Relaxed surfaces of Tl3In2O10H5 (Pmn21)

Miller indices refer to the conventional cell with roughly a = 16.9 Å, b = 4.7 Å, c = 5.4 Å. A slab's termination, or an adsorbate's site, needn't be the most stable one. Unless it was free, the lattice is the bulk crystal's, which may come from another functional.

A (010) slab (30 H, 12 In, 60 O and 18 Tl atoms), relaxed in r2SCAN+rVV10:
120
Lattice="5.3998 0 0 0 16.9236 0 0 0 30.1765" pbc="T T F"
H 2.278 3.474 7.331
H 2.362 6.679 7.287
H 2.362 10.245 7.287
H 2.278 13.45 7.331
H 2.15 0 7.393
O 2.94 0 7.947
O 2.999 3.485 7.971
O 3.024 6.686 7.986
O 3.024 10.238 7.986
O 2.999 13.439 7.971
Tl 2.813 8.462 9.432
Tl 2.819 1.732 9.455
In 2.884 5.071 9.451
In 2.884 11.853 9.451
Tl 2.819 15.191 9.455
O 4.842 1.773 10.247
O 4.865 8.462 10.173
O 4.842 15.151 10.247
O 4.794 5.001 10.255
O 4.794 11.923 10.255
O 2.111 0 10.617
O 2.05 3.467 10.576
O 2.13 6.707 10.573
O 2.13 10.217 10.573
O 2.05 13.456 10.576
Tl 0.037 0 11.404
Tl 0.071 6.738 11.411
Tl 0.071 10.185 11.411
In 0.106 3.4 11.463
In 0.106 13.524 11.463
H 2.902 0 11.941
H 2.947 3.455 11.886
H 2.918 6.714 11.919
H 2.918 10.21 11.919
H 2.947 13.469 11.886
O 3.536 0 12.735
O 3.591 3.466 12.666
O 3.529 6.701 12.727
O 3.529 10.222 12.727
O 3.591 13.458 12.666
O 0.811 1.763 12.784
O 0.884 5.002 12.831
O 0.82 8.462 12.787
O 0.884 11.921 12.831
O 0.811 15.16 12.784
H 0.209 1.762 13.602
H 0.256 5.008 13.622
H 0.193 8.462 13.59
H 0.256 11.915 13.622
H 0.209 15.162 13.602
In 2.812 5.058 14.024
In 2.812 11.865 14.024
Tl 2.77 1.738 14.076
Tl 2.746 8.462 14.084
Tl 2.77 15.185 14.076
O 4.789 8.462 14.922
O 4.801 1.778 14.964
O 4.74 4.994 14.959
O 4.74 11.93 14.959
O 4.801 15.145 14.964
O 2.04 3.468 15.217
O 2.101 6.684 15.212
O 2.101 10.24 15.212
O 2.04 13.456 15.217
O 2.089 0 15.254
Tl 0.046 0 16.092
Tl 0.071 6.723 16.1
Tl 0.071 10.2 16.1
In 0.112 3.403 16.152
In 0.112 13.52 16.152
H 2.893 0 16.586
H 2.955 3.453 16.554
H 2.909 6.7 16.575
H 2.909 10.224 16.575
H 2.955 13.47 16.554
O 3.584 3.459 17.346
O 3.584 13.464 17.346
O 3.52 0 17.39
O 0.829 1.761 17.449
O 3.511 6.698 17.392
O 0.836 8.462 17.442
O 3.511 10.225 17.392
O 0.829 15.163 17.449
O 0.891 4.996 17.51
O 0.891 11.927 17.51
H 0.202 8.462 18.236
H 0.218 1.748 18.258
H 0.248 5.007 18.291
H 0.248 11.917 18.291
H 0.218 15.176 18.258
In 2.806 5.062 18.714
In 2.806 11.862 18.714
Tl 2.771 1.724 18.766
Tl 2.737 8.462 18.772
Tl 2.771 15.2 18.766
O 4.83 1.755 19.604
O 4.75 4.995 19.6
O 4.81 8.462 19.559
O 4.75 11.929 19.6
O 4.83 15.169 19.604
O 2.095 3.461 19.922
O 2.142 6.689 19.93
O 2.142 10.234 19.93
O 2.095 13.463 19.922
O 2.165 0 20.003
Tl 0.113 0 20.744
In 0.184 3.391 20.725
Tl 0.119 6.729 20.721
Tl 0.119 10.194 20.721
In 0.184 13.532 20.725
O 0.324 1.776 22.19
O 0.299 4.977 22.205
O 0.241 8.462 22.229
O 0.299 11.947 22.205
O 0.324 15.148 22.19
H 4.978 4.988 22.845
H 4.85 8.462 22.784
H 4.978 11.936 22.845
H 5.062 1.783 22.89
H 5.062 15.141 22.89

A (001) slab (20 H, 8 In, 40 O and 12 Tl atoms), relaxed in r2SCAN+rVV10 with the first 40 atoms held:
80
Lattice="4.6583 0 0 0 16.9236 0 0 0 24.0357" pbc="T T F"
O 0.162 0 9.948
O 0.131 3.467 9.9
O 0.131 13.456 9.9
O 0.112 6.688 9.962
O 0.112 10.236 9.962
Tl 3.637 1.738 10.641
Tl 3.625 8.462 10.619
Tl 3.637 15.186 10.641
In 3.586 5.057 10.673
In 3.586 11.867 10.673
H 1.467 0 10.757
H 1.428 3.458 10.808
H 1.442 6.696 10.771
H 1.442 10.228 10.771
H 1.428 13.465 10.808
O 2.28 0 11.379
O 2.228 3.465 11.436
O 2.268 6.693 11.369
O 2.268 10.231 11.369
O 2.228 13.459 11.436
O 4.528 4.995 12.6
O 4.496 8.462 12.647
O 4.528 11.929 12.6
O 4.547 1.774 12.662
O 4.547 15.15 12.662
Tl 1.033 0 13.319
Tl 1.021 6.724 13.341
Tl 1.021 10.2 13.341
In 1.072 3.405 13.373
In 1.072 13.519 13.373
H 3.216 1.766 13.471
H 3.23 5.003 13.508
H 3.191 8.462 13.457
H 3.23 11.92 13.508
H 3.216 15.158 13.471
O 2.39 1.769 14.069
O 2.43 4.997 14.136
O 2.378 8.462 14.079
O 2.43 11.926 14.136
O 2.39 15.154 14.069
O 0.043 1.819 7.212
O 0.108 4.972 7.187
O 4.559 8.462 7.19
O 0.108 11.951 7.187
O 0.043 15.105 7.212
Tl 0.863 0 7.789
Tl 0.954 6.746 7.865
Tl 0.954 10.177 7.865
H 3.325 1.786 8
In 1.115 3.389 8.033
H 3.259 8.462 7.956
In 1.115 13.535 8.033
H 3.325 15.137 8
H 3.354 4.976 8.074
H 3.354 11.948 8.074
O 2.497 1.765 8.602
O 2.418 8.462 8.572
O 2.497 15.158 8.602
O 2.554 4.973 8.696
O 2.554 11.951 8.696
O 0.235 3.469 15.409
O 0.235 13.454 15.409
O 0.279 0 15.473
O 0.219 6.704 15.479
O 0.219 10.22 15.479
In 3.578 5.079 15.948
In 3.578 11.845 15.948
Tl 3.637 1.724 15.978
Tl 3.608 8.462 15.992
Tl 3.637 15.199 15.978
H 1.665 0 16.444
H 1.655 3.441 16.458
H 1.628 6.725 16.458
H 1.628 10.198 16.458
H 1.655 13.482 16.458
O 2.545 0 16.915
O 2.543 3.462 16.901
O 2.527 6.704 16.885
O 2.527 10.219 16.885
O 2.543 13.461 16.901

A (510) slab (40 H, 16 In, 80 O and 24 Tl atoms), relaxed in r2SCAN+rVV10:
160
Lattice="5.3998 0 0 0 28.7906 0 0 0 24.0365" pbc="T T F"
O 0.748 7.131 7.246
O 0.687 12.904 7.228
O 0.915 18.476 7.23
O 1.981 21.334 7.222
O 0.796 24.397 7.236
O 1.959 4.042 7.335
O 2.11 9.884 7.293
O 0.903 1.344 7.433
O 1.761 15.638 7.396
O 2.058 27.203 7.406
H 0.207 17.831 7.474
H 0.084 6.487 7.599
H 0.105 12.188 7.581
H 0.117 23.748 7.56
H 0.215 0.691 7.711
H 2.406 14.933 7.667
H 2.904 20.223 7.794
Tl 0.125 20.506 7.828
H 2.935 2.97 7.89
Tl 0.166 9.091 7.914
Tl 0.156 26.385 7.944
In 0.166 3.246 8.026
Tl 2.594 5.922 8.002
H 2.895 8.727 7.959
Tl 2.627 11.773 8.014
In 5.325 14.653 8.045
In 2.626 17.464 8.019
Tl 2.584 23.238 8.006
H 2.895 26.12 8.044
In 2.661 0.249 8.112
O 3.526 19.517 8.22
O 3.576 2.274 8.31
O 4.54 16.631 8.31
O 4.689 5.141 8.44
O 3.448 7.991 8.434
O 4.641 22.507 8.389
O 4.731 10.949 8.545
O 3.415 13.78 8.499
O 3.486 25.405 8.53
O 4.637 28.304 8.56
O 1.965 17.627 10.003
O 1.951 0.324 10.107
O 0.737 3.239 10.12
O 1.998 6.065 10.146
O 1.919 11.87 10.142
O 0.73 14.718 10.06
O 0.756 20.582 10.056
O 2.002 23.46 10.125
O 0.749 9.063 10.171
O 0.826 26.338 10.184
Tl 5.328 16.844 10.464
H 0.132 19.902 10.514
Tl 5.356 22.71 10.514
H 0.134 2.55 10.588
Tl 5.334 5.425 10.554
In 5.396 11.1 10.598
In 2.733 13.767 10.604
H 0.119 14.041 10.577
H 0.201 25.674 10.64
In 0.002 28.351 10.589
Tl 2.724 2.28 10.727
Tl 2.728 8.073 10.73
H 0.153 8.392 10.655
Tl 2.696 19.583 10.678
In 2.768 25.368 10.694
H 2.776 16.476 10.776
H 2.857 28.034 10.839
H 2.781 5.008 10.878
H 2.82 10.836 10.854
H 2.792 22.352 10.865
O 4.701 1.465 11.223
O 4.657 13.012 11.189
O 3.399 15.803 11.188
O 4.687 18.833 11.152
O 3.418 4.338 11.339
O 3.467 10.189 11.318
O 3.409 21.675 11.319
O 4.672 24.619 11.319
O 3.5 27.368 11.25
O 4.703 7.33 11.383
O 0.767 10.912 12.719
O 2.004 13.771 12.653
O 0.718 16.764 12.698
O 1.973 25.272 12.717
O 0.709 28.217 12.718
O 0.699 5.298 12.849
O 1.957 8.089 12.847
O 2.001 19.636 12.813
O 0.8 22.524 12.786
O 1.988 2.268 12.884
H 0.12 10.265 13.182
H 0.082 16.094 13.158
H 0.157 21.858 13.197
H 0.092 27.54 13.172
H 0.076 4.625 13.261
Tl 0.028 13.028 13.307
Tl 0.024 18.821 13.31
In 0.068 24.524 13.343
Tl 5.396 1.518 13.358
In 0.033 7.334 13.433
In 2.696 10.002 13.438
H 2.853 12.709 13.381
H 2.834 18.552 13.449
In 2.702 21.541 13.448
H 2.901 24.218 13.397
H 2.832 1.199 13.522
H 2.819 7.06 13.459
Tl 2.634 15.676 13.482
Tl 2.656 27.182 13.522
Tl 2.628 4.257 13.572
O 4.619 9.231 13.895
O 3.449 12.039 13.865
O 4.698 15.036 13.89
O 3.437 17.862 13.917
O 4.651 20.777 13.929
O 3.526 23.554 13.853
O 4.702 26.432 13.912
O 3.456 0.519 13.981
O 4.665 3.475 14.033
O 3.43 6.383 13.977
O 0.715 7.322 15.537
O 2.031 10.153 15.492
O 1.937 21.588 15.476
O 0.786 24.487 15.506
O 0.748 13.11 15.602
O 1.989 15.961 15.596
O 1.941 27.384 15.647
O 1.84 4.47 15.726
O 0.876 18.827 15.726
O 0.826 1.584 15.816
In 5.361 20.852 15.924
In 5.325 3.637 16.017
In 2.625 6.448 15.991
Tl 5.327 9.328 16.023
Tl 5.294 15.179 16.034
In 2.866 17.855 16.011
H 0.195 23.772 15.992
Tl 5.284 26.653 16.03
Tl 2.866 12.011 16.123
H 0.195 12.374 16.077
H 0.235 18.131 16.146
Tl 2.855 23.507 16.093
Tl 2.825 0.595 16.208
H 0.204 0.878 16.242
H 2.915 20.411 16.325
H 5.106 6.168 16.37
H 2.784 14.614 16.438
H 2.805 8.913 16.455
H 2.817 26.143 16.477
H 2.907 3.27 16.563
O 4.461 5.464 16.641
O 3.603 19.758 16.604
O 4.758 22.689 16.63
O 4.81 11.217 16.744
O 4.659 17.06 16.701
O 3.615 2.626 16.806
O 3.387 8.197 16.808
O 3.448 13.97 16.791
O 3.496 25.495 16.8
O 4.681 28.558 16.815

A (210) slab (30 H, 12 In, 60 O and 18 Tl atoms), relaxed in r2SCAN+rVV10:
120
Lattice="5.3998 0 0 0 19.3185 0 0 0 28.9656" pbc="T T F"
H 2.417 2.04 7.279
O 3.047 1.734 7.942
H 2.206 12.975 8.103
O 2.052 17.043 8.266
Tl 2.708 18.964 8.532
O 3 12.666 8.561
H 2.268 5.014 8.87
O 4.813 18.632 9.139
O 2.069 8.927 9.186
O 3.036 4.662 9.34
Tl 0.17 16.619 9.347
In 2.79 10.777 9.43
O 0.808 14.557 9.521
H 2.923 16.338 9.461
In 2.838 2.652 9.985
O 4.771 10.456 9.976
H 0.163 14.117 10.14
Tl 0.197 8.46 10.183
O 3.506 15.977 10.203
O 1.996 0.742 10.286
O 0.783 6.385 10.297
H 2.928 8.252 10.35
Tl 2.711 13.836 10.623
O 4.739 2.193 10.655
H 0.134 5.954 10.921
In 0.053 0.243 10.986
O 3.502 7.89 11.113
O 1.985 11.778 11.077
H 2.893 0.094 11.357
Tl 2.678 5.686 11.414
O 4.726 13.338 11.425
O 0.82 17.522 11.366
O 2.06 3.562 11.74
In 0.039 11.358 11.808
O 3.549 19.011 12.025
H 0.206 17.092 12.067
O 4.713 5.246 12.201
O 0.876 9.328 12.233
H 2.888 11.179 12.182
Tl 2.755 16.827 12.385
Tl 0.023 3.173 12.496
O 2.045 14.761 12.531
O 3.548 10.733 12.816
O 0.825 0.986 12.947
H 2.854 2.942 12.918
H 0.24 8.914 12.918
In 2.795 8.667 13.13
O 4.77 16.433 13.151
O 2.061 6.674 13.307
Tl 0.004 14.321 13.304
H 0.19 0.6 13.642
O 3.459 2.522 13.624
O 0.735 12.161 13.75
H 2.834 14.073 13.721
In 2.758 0.455 13.967
O 4.711 8.28 13.981
Tl 0.021 6.204 14.063
O 1.985 17.801 14.222
O 3.451 13.696 14.432
O 0.751 4.049 14.533
H 2.838 5.965 14.486
H 0.138 11.781 14.48
O 4.685 19.262 14.744
Tl 2.721 11.541 14.903
O 2.012 9.465 14.985
In 0.058 17.29 14.999
H 0.134 3.672 15.245
O 3.434 5.585 15.216
O 0.759 15.223 15.341
H 2.89 17.146 15.323
Tl 2.704 3.424 15.662
O 4.761 11.072 15.659
O 2.07 1.312 15.815
In 0.095 9.079 15.835
H 2.94 8.831 16.048
H 0.154 14.803 16.047
O 3.525 16.759 16.018
O 0.848 7.012 16.15
O 4.745 2.985 16.435
Tl 2.723 14.572 16.47
Tl 0.055 0.919 16.581
O 3.576 8.417 16.733
H 0.188 6.566 16.784
O 2.013 12.499 16.765
H 2.906 0.653 16.899
O 0.849 18.053 16.941
In 2.739 6.387 17.157
O 4.76 14.183 17.226
O 2.026 4.407 17.541
O 3.52 0.223 17.6
Tl 5.377 12.059 17.552
H 0.193 17.652 17.609
O 4.685 5.967 17.889
O 0.802 9.855 17.853
H 2.834 11.791 18.044
In 2.753 17.502 17.979
Tl 0.011 3.909 18.343
O 2.039 15.553 18.311
H 0.228 9.493 18.616
O 3.483 11.361 18.669
O 4.696 17.003 18.679
O 0.806 1.769 18.762
H 2.863 3.628 18.825
Tl 2.897 9.285 18.783
O 2.071 7.29 18.99
In 0.138 15.093 18.981
O 3.508 3.188 19.445
H 0.224 1.407 19.505
In 0.09 6.968 19.536
Tl 2.87 1.126 19.619
O 0.336 13.083 19.626
O 4.769 8.819 19.779
O 2.113 18.432 19.826
H 4.968 12.731 20.096
O 0.3 5.08 20.405
Tl 0.008 18.1 20.433
O 4.751 0.702 20.7
H 4.906 4.77 20.862
O 0.347 16.011 21.024
H 5.117 15.705 21.687
